Relaxed structures: Fd-3m Pd13Te3(110) on Fm-3m KCl(100)

1 cell of Pd13Te3(110) on 6 of KCl(100), with [1-10] along [011]; the film is strained by +3.9% and −2.1% in the plane and −1.6% along its normal. The learned potential PET-MAD placed the film on the substrate, for up to three pairs of terminations. DFT then relaxed up to 6 Å on each side of the interface, with the rest of the substrate held and the rest of the film rigid, and the same atoms of each slab alone.

The interface (36 Cl, 36 K, 78 Pd and 18 Te atoms), relaxed in r2SCAN+rVV10:
168
Lattice="8.8252 0 0 0 13.2377 0 0 0 43.2" pbc="T T F"
Cl 4.41 0.002 6.716
Cl 8.823 0.002 6.716
K 2.205 2.208 6.742
K 6.618 2.208 6.742
Cl 4.41 4.414 6.716
Cl 8.823 4.414 6.716
K 2.205 6.621 6.742
K 6.618 6.621 6.742
Cl 4.41 8.827 6.716
Cl 8.823 8.827 6.716
K 2.205 11.033 6.742
K 6.618 11.033 6.742
K 0.007 0.005 9.834
K 4.42 0.005 9.834
Cl 2.209 2.209 9.834
Cl 6.621 2.209 9.834
K 0.007 4.418 9.834
K 4.42 4.418 9.834
Cl 2.209 6.622 9.834
Cl 6.621 6.622 9.834
K 0.007 8.83 9.834
K 4.42 8.83 9.834
Cl 2.209 11.035 9.834
Cl 6.621 11.035 9.834
Cl 0 0 12.959
Cl 4.413 0 12.959
K 2.206 2.206 12.959
K 6.619 2.206 12.959
Cl 0 4.413 12.959
Cl 4.413 4.413 12.959
K 2.206 6.619 12.959
K 6.619 6.619 12.959
Cl 0 8.825 12.959
Cl 4.413 8.825 12.959
K 2.206 11.031 12.959
K 6.619 11.031 12.959
K 0 0 16.079
K 4.413 0 16.079
Cl 2.206 2.206 16.079
Cl 6.619 2.206 16.079
K 0 4.413 16.079
K 4.413 4.413 16.079
Cl 2.206 6.619 16.079
Cl 6.619 6.619 16.079
K 0 8.825 16.079
K 4.413 8.825 16.079
Cl 2.206 11.031 16.079
Cl 6.619 11.031 16.079
K 2.189 2.195 19.113
K 6.602 6.584 19.087
Cl 4.394 4.386 19.236
Cl 8.808 4.387 19.239
Cl 0.01 8.805 19.195
Cl 4.368 8.808 19.192
K 2.186 11.027 19.177
K 6.604 10.988 19.166
Cl 4.423 13.212 19.212
Cl 8.778 13.215 19.21
K 6.6 2.216 19.29
K 2.189 6.566 19.29
Cl 6.583 6.484 22.017
Cl 2.169 2.258 22.068
K 4.345 0.008 22.316
K 8.813 0.021 22.316
K 4.414 8.725 22.286
K 8.751 8.711 22.296
Cl 2.157 10.966 22.297
Cl 6.589 10.98 22.269
K 4.372 4.376 22.497
K 8.79 4.375 22.505
Cl 2.177 6.638 22.681
Cl 6.568 2.102 22.785
Pd 2.114 10.502 24.748
Pd 6.575 11.21 24.746
Pd 6.513 0.878 25.193
Pd 2.174 7.576 25.151
Te 2.18 0.92 25.284
Pd 6.598 4.168 25.323
Pd 2.081 4.256 25.34
Te 6.497 7.503 25.282
Pd 8.469 9.279 25.384
Pd 4.613 9.356 25.375
Pd 4.084 12.326 25.372
Pd 0.199 12.394 25.377
Pd 8.775 2.444 25.601
Pd 4.326 2.59 25.612
Pd 4.341 5.849 25.621
Pd 8.739 6 25.599
Te 2.121 9.437 27.021
Te 6.524 12.232 27.042
Pd 2.134 2.454 27.545
Te 8.749 4.217 27.514
Pd 6.536 5.947 27.534
Pd 6.54 8.996 27.51
Pd 2.125 12.657 27.508
Pd 4.661 0.683 27.59
Pd 8.394 0.66 27.618
Pd 6.541 2.653 27.577
Te 4.332 4.21 27.642
Pd 2.127 5.78 27.572
Pd 0.272 7.764 27.629
Pd 3.989 7.758 27.587
Pd 8.737 10.837 27.635
Pd 4.325 10.828 27.657
Pd 2.115 10.623 29.45
Pd 6.535 11.032 29.455
Pd 4.215 2.509 29.65
Pd 0.018 2.551 29.613
Pd 4.435 5.918 29.643
Pd 8.632 5.872 29.618
Te 2.105 0.898 29.728
Te 6.546 7.521 29.722
Pd 6.534 0.901 29.8
Pd 2.119 7.521 29.804
Pd 4.213 12.485 29.849
Pd 6.531 4.099 29.929
Pd 2.119 4.326 29.931
Pd 4.436 9.175 29.852
Pd 8.627 9.175 29.852
Pd 0.024 12.488 29.85
Pd 4.516 1.012 31.954
Pd 8.546 1.014 31.954
Pd 2.119 2.406 31.954
Te 6.531 2.56 31.954
Pd 4.326 4.213 31.955
Pd 8.737 4.209 31.955
Te 2.118 5.863 31.956
Pd 6.533 6.017 31.955
Pd 0.104 7.411 31.954
Pd 4.135 7.409 31.954
Pd 6.532 9.176 31.955
Pd 2.12 9.327 31.955
Te 4.325 10.831 31.954
Te 8.739 10.831 31.953
Pd 6.532 12.335 31.954
Pd 2.119 12.488 31.953
Pd 6.53 4.115 33.937
Pd 2.119 4.308 33.935
Pd 4.465 9.184 34.028
Pd 8.594 9.184 34.028
Pd 0.052 12.481 34.028
Pd 4.182 12.48 34.029
Pd 6.529 0.84 34.19
Te 2.116 0.936 34.172
Te 6.531 7.487 34.171
Pd 2.117 7.588 34.191
Pd 4.256 2.596 34.265
Pd 8.804 2.593 34.268
Pd 4.392 5.833 34.264
Pd 8.668 5.829 34.263
Pd 2.118 10.62 34.349
Pd 6.531 11.046 34.352
Pd 2.118 2.604 36.234
Pd 6.53 5.825 36.236
Pd 6.533 9.058 36.205
Pd 2.122 12.603 36.207
Pd 4.491 0.808 36.313
Pd 8.573 0.798 36.314
Pd 6.533 2.705 36.289
Pd 2.119 5.72 36.287
Pd 0.078 7.62 36.31
Pd 4.159 7.624 36.313
Pd 4.325 10.829 36.315
Pd 8.738 10.835 36.312
Te 4.327 4.214 36.416
Te 8.737 4.214 36.418
Te 2.116 9.229 36.491
Te 6.528 12.437 36.494

The strained slab of Fd-3m Pd13Te3(110) alone (78 Pd and 18 Te atoms), relaxed in r2SCAN+rVV10:
96
Lattice="8.8252 0 0 0 13.2377 0 0 0 25.6" pbc="T T F"
Te 2.109 0.843 7.053
Te 6.522 7.565 7.053
Pd 6.522 4.051 7.287
Pd 2.11 4.358 7.287
Pd 4.492 9.197 7.305
Pd 8.553 9.197 7.306
Pd 0.079 12.448 7.305
Pd 4.139 12.448 7.306
Pd 6.522 0.812 7.439
Pd 2.109 7.595 7.439
Pd 4.237 2.496 7.464
Pd 8.807 2.497 7.464
Pd 4.394 5.912 7.465
Pd 8.65 5.911 7.464
Pd 2.11 10.592 7.462
Pd 6.522 11.053 7.461
Pd 2.109 2.454 9.417
Te 4.316 4.204 9.45
Pd 6.522 5.956 9.418
Pd 6.522 9.018 9.407
Pd 2.109 12.628 9.407
Te 8.728 4.204 9.45
Te 2.108 9.153 9.531
Pd 4.316 10.822 9.527
Pd 8.728 10.823 9.528
Te 6.521 12.492 9.53
Pd 4.489 0.772 9.561
Pd 8.555 0.772 9.56
Pd 6.522 2.662 9.577
Pd 2.11 5.746 9.578
Pd 0.076 7.635 9.562
Pd 4.143 7.636 9.562
Pd 2.108 10.737 11.514
Pd 6.522 10.908 11.514
Te 2.11 0.902 11.643
Pd 0.032 2.583 11.608
Pd 4.186 2.583 11.608
Pd 4.444 5.825 11.608
Pd 8.599 5.824 11.609
Te 6.521 7.506 11.644
Pd 6.521 0.895 11.736
Pd 2.109 7.512 11.736
Pd 4.426 9.167 11.819
Pd 8.617 9.166 11.819
Pd 0.014 12.48 11.818
Pd 4.204 12.477 11.817
Pd 6.521 4.091 11.897
Pd 2.11 4.317 11.898
Pd 4.506 1.004 13.921
Pd 8.536 1.006 13.922
Pd 2.109 2.398 13.921
Te 6.521 2.552 13.921
Pd 4.316 4.205 13.922
Pd 8.728 4.201 13.922
Te 2.108 5.855 13.923
Pd 6.523 6.009 13.922
Pd 0.094 7.403 13.922
Pd 4.125 7.401 13.922
Pd 6.522 9.168 13.922
Pd 2.11 9.319 13.922
Te 4.315 10.823 13.922
Te 8.729 10.823 13.921
Pd 6.522 12.326 13.922
Pd 2.11 12.48 13.921
Pd 6.52 4.107 15.904
Pd 2.109 4.3 15.903
Pd 4.456 9.176 15.995
Pd 8.585 9.176 15.995
Pd 0.042 12.473 15.995
Pd 4.173 12.472 15.996
Te 2.106 0.928 16.139
Te 6.521 7.479 16.138
Pd 6.52 0.832 16.158
Pd 4.246 2.588 16.232
Pd 8.794 2.585 16.236
Pd 4.382 5.825 16.232
Pd 8.658 5.82 16.23
Pd 2.108 7.58 16.158
Pd 2.108 10.612 16.316
Pd 6.521 11.038 16.319
Pd 2.108 2.596 18.202
Pd 6.521 5.817 18.203
Pd 6.523 9.05 18.173
Pd 2.112 12.595 18.174
Pd 4.481 0.799 18.281
Pd 8.563 0.79 18.282
Pd 6.523 2.697 18.256
Pd 2.109 5.712 18.254
Pd 0.068 7.611 18.278
Pd 4.149 7.615 18.28
Pd 4.315 10.82 18.282
Pd 8.728 10.827 18.28
Te 4.317 4.206 18.384
Te 8.728 4.206 18.385
Te 2.106 9.22 18.458
Te 6.519 12.428 18.461

The interface (36 Cl, 36 K, 78 Pd and 18 Te atoms), relaxed in r2SCAN+rVV10:
168
Lattice="8.8252 0 0 0 13.2377 0 0 0 43.2" pbc="T T F"
Cl 4.41 0.002 6.705
Cl 8.823 0.002 6.705
K 2.205 2.208 6.731
K 6.618 2.208 6.731
Cl 4.41 4.414 6.705
Cl 8.823 4.414 6.705
K 2.205 6.621 6.731
K 6.618 6.621 6.731
Cl 4.41 8.827 6.705
Cl 8.823 8.827 6.705
K 2.205 11.033 6.731
K 6.618 11.033 6.731
K 0.007 0.005 9.823
K 4.42 0.005 9.823
Cl 2.209 2.209 9.823
Cl 6.621 2.209 9.823
K 0.007 4.418 9.823
K 4.42 4.418 9.823
Cl 2.209 6.622 9.823
Cl 6.621 6.622 9.823
K 0.007 8.83 9.823
K 4.42 8.83 9.823
Cl 2.209 11.035 9.823
Cl 6.621 11.035 9.823
Cl 0 0 12.947
Cl 4.413 0 12.947
K 2.206 2.206 12.947
K 6.619 2.206 12.947
Cl 0 4.413 12.947
Cl 4.413 4.413 12.947
K 2.206 6.619 12.947
K 6.619 6.619 12.947
Cl 0 8.825 12.947
Cl 4.413 8.825 12.947
K 2.206 11.031 12.947
K 6.619 11.031 12.947
K 0 0 16.067
K 4.413 0 16.067
Cl 2.206 2.206 16.067
Cl 6.619 2.206 16.067
K 0 4.413 16.067
K 4.413 4.413 16.067
Cl 2.206 6.619 16.067
Cl 6.619 6.619 16.067
K 0 8.825 16.067
K 4.413 8.825 16.067
Cl 2.206 11.031 16.067
Cl 6.619 11.031 16.067
K 2.199 11.036 19.126
K 6.612 11.053 19.135
Cl 0 0.045 19.181
Cl 4.397 0.045 19.18
K 2.199 2.212 19.23
K 6.611 2.203 19.223
Cl 4.404 4.426 19.161
Cl 8.818 4.425 19.157
K 2.199 6.649 19.221
K 6.611 6.638 19.228
Cl 4.415 8.806 19.179
Cl 8.809 8.806 19.179
Cl 6.608 11.033 22.115
Cl 2.195 11.085 22.095
K 4.4 4.443 22.195
K 8.815 4.441 22.188
K 4.429 8.9 22.321
K 8.786 8.899 22.322
K 0.02 13.221 22.327
K 4.37 13.22 22.324
Cl 6.607 2.28 22.416
Cl 2.195 6.612 22.414
Cl 2.195 2.307 22.528
Cl 6.608 6.585 22.524
Pd 2.189 2.574 25.227
Pd 6.613 2.908 25.182
Pd 2.198 6.062 25.19
Pd 6.601 6.407 25.222
Te 2.187 9.532 25.308
Te 6.601 12.688 25.31
Pd 4.57 1.044 25.407
Pd 8.643 1.032 25.413
Pd 0.16 7.935 25.417
Pd 4.224 7.949 25.409
Pd 4.397 11.104 25.446
Pd 8.813 11.114 25.442
Te 4.404 4.482 25.5
Te 8.813 4.492 25.489
Pd 6.608 9.355 25.474
Pd 2.198 12.864 25.483
Pd 2.195 10.938 27.417
Pd 6.599 11.278 27.415
Pd 6.606 1.141 27.492
Te 2.182 1.223 27.501
Pd 0.079 2.808 27.46
Pd 4.296 2.794 27.468
Pd 4.492 6.185 27.459
Pd 8.712 6.17 27.466
Pd 2.188 7.839 27.492
Te 6.608 7.756 27.493
Pd 6.595 4.369 27.578
Pd 2.195 4.609 27.589
Pd 4.528 9.447 27.714
Pd 8.678 9.456 27.711
Pd 0.113 12.761 27.715
Pd 4.266 12.773 27.71
Pd 2.194 2.683 29.728
Te 6.601 2.896 29.684
Pd 4.397 4.494 29.711
Pd 8.808 4.485 29.716
Te 2.188 6.088 29.689
Pd 6.604 6.296 29.723
Pd 6.604 9.447 29.727
Pd 2.192 12.771 29.728
Pd 4.605 1.305 29.776
Pd 8.603 1.31 29.771
Pd 0.189 7.674 29.77
Pd 4.191 7.671 29.773
Pd 2.192 9.58 29.763
Te 4.399 11.11 29.772
Te 8.811 11.107 29.777
Pd 6.605 12.637 29.762
Pd 6.601 4.375 31.758
Pd 2.193 4.602 31.757
Pd 4.508 9.454 31.835
Pd 8.699 9.455 31.837
Pd 0.097 12.762 31.837
Pd 4.285 12.762 31.837
Te 2.19 1.18 31.949
Pd 6.604 1.179 31.95
Pd 2.19 7.799 31.948
Te 6.604 7.799 31.948
Pd 0.096 2.834 32.062
Pd 4.286 2.833 32.062
Pd 4.509 6.147 32.061
Pd 8.698 6.144 32.06
Pd 2.191 11.005 32.126
Pd 6.605 11.211 32.126
Pd 4.586 1.037 34.096
Pd 8.623 1.034 34.096
Pd 6.604 2.968 34.098
Pd 2.191 6.008 34.097
Pd 0.17 7.94 34.094
Pd 4.211 7.943 34.095
Pd 2.19 2.751 34.172
Te 4.399 4.489 34.185
Te 8.808 4.489 34.188
Pd 6.604 6.232 34.168
Pd 6.604 9.279 34.201
Te 2.188 9.488 34.169
Pd 4.395 11.11 34.151
Pd 8.812 11.111 34.154
Te 6.602 12.724 34.171
Pd 2.192 12.941 34.202
Pd 6.604 1.146 36.224
Pd 0.041 2.786 36.176
Pd 4.343 2.788 36.175
Pd 4.454 6.191 36.175
Pd 8.755 6.193 36.175
Pd 2.194 7.828 36.223
Pd 2.19 10.972 36.205
Pd 6.608 11.246 36.209
Pd 6.605 4.379 36.384
Pd 2.192 4.602 36.387
Pd 4.528 9.442 36.371
Pd 8.68 9.432 36.372
Pd 0.116 12.783 36.375
Pd 4.266 12.78 36.373
Te 2.193 1.16 36.505
Te 6.6 7.822 36.504

The strained slab of Fd-3m Pd13Te3(110) alone (78 Pd and 18 Te atoms), relaxed in r2SCAN+rVV10:
96
Lattice="8.8252 0 0 0 13.2377 0 0 0 25.6" pbc="T T F"
Te 2.19 9.567 7.051
Te 6.604 12.659 7.06
Te 4.4 4.489 7.223
Te 8.81 4.492 7.221
Pd 4.4 11.108 7.349
Pd 8.809 11.11 7.348
Pd 4.62 1.056 7.373
Pd 8.589 1.054 7.373
Pd 2.192 2.865 7.432
Pd 6.606 3.01 7.421
Pd 2.193 5.97 7.422
Pd 6.604 6.122 7.431
Pd 0.212 7.928 7.377
Pd 4.171 7.931 7.375
Pd 6.605 9.282 7.465
Pd 2.193 12.933 7.463
Pd 2.192 10.877 9.26
Pd 6.604 11.339 9.262
Pd 0.039 2.877 9.363
Pd 4.343 2.876 9.366
Pd 4.452 6.106 9.363
Pd 8.755 6.103 9.364
Pd 6.605 1.106 9.48
Te 2.19 1.232 9.496
Te 6.605 7.748 9.5
Pd 2.191 7.873 9.483
Pd 4.548 9.485 9.625
Pd 8.661 9.486 9.624
Pd 0.136 12.732 9.624
Pd 4.247 12.734 9.623
Pd 6.603 4.419 9.759
Pd 2.192 4.562 9.76
Pd 4.576 1.289 11.678
Pd 8.634 1.291 11.676
Pd 2.193 2.678 11.73
Te 6.604 2.813 11.706
Pd 4.398 4.491 11.691
Pd 8.811 4.488 11.691
Te 2.191 6.167 11.706
Pd 6.605 6.3 11.732
Pd 0.162 7.69 11.676
Pd 4.221 7.689 11.676
Pd 6.605 9.489 11.67
Pd 2.193 9.604 11.7
Te 4.399 11.11 11.714
Te 8.812 11.109 11.715
Pd 6.606 12.615 11.699
Pd 2.193 12.732 11.669
Pd 6.602 4.375 13.71
Pd 2.194 4.602 13.709
Pd 4.509 9.454 13.787
Pd 8.7 9.455 13.788
Pd 0.098 12.762 13.789
Pd 4.286 12.762 13.789
Te 2.192 1.18 13.901
Pd 6.605 1.179 13.902
Pd 2.192 7.799 13.9
Te 6.606 7.799 13.9
Pd 0.097 2.834 14.014
Pd 4.287 2.833 14.014
Pd 4.51 6.147 14.013
Pd 8.699 6.144 14.012
Pd 2.192 11.005 14.078
Pd 6.606 11.211 14.078
Pd 4.587 1.037 16.048
Pd 8.624 1.034 16.048
Pd 6.605 2.968 16.05
Pd 2.192 6.008 16.048
Pd 0.171 7.94 16.046
Pd 4.213 7.943 16.047
Pd 2.192 2.751 16.124
Te 4.4 4.489 16.137
Te 8.809 4.489 16.14
Pd 6.605 6.232 16.12
Te 2.189 9.488 16.121
Pd 4.396 11.11 16.102
Pd 8.813 11.111 16.105
Te 6.604 12.724 16.122
Pd 6.605 9.279 16.153
Pd 2.193 12.941 16.154
Pd 0.042 2.786 18.128
Pd 4.345 2.788 18.127
Pd 4.456 6.191 18.127
Pd 8.756 6.193 18.126
Pd 6.605 1.146 18.176
Pd 2.195 7.828 18.175
Pd 2.191 10.972 18.157
Pd 6.609 11.246 18.161
Pd 6.606 4.379 18.336
Pd 2.193 4.602 18.339
Pd 4.529 9.442 18.323
Pd 8.681 9.432 18.324
Pd 0.117 12.783 18.327
Pd 4.268 12.78 18.325
Te 2.194 1.16 18.456
Te 6.601 7.822 18.456
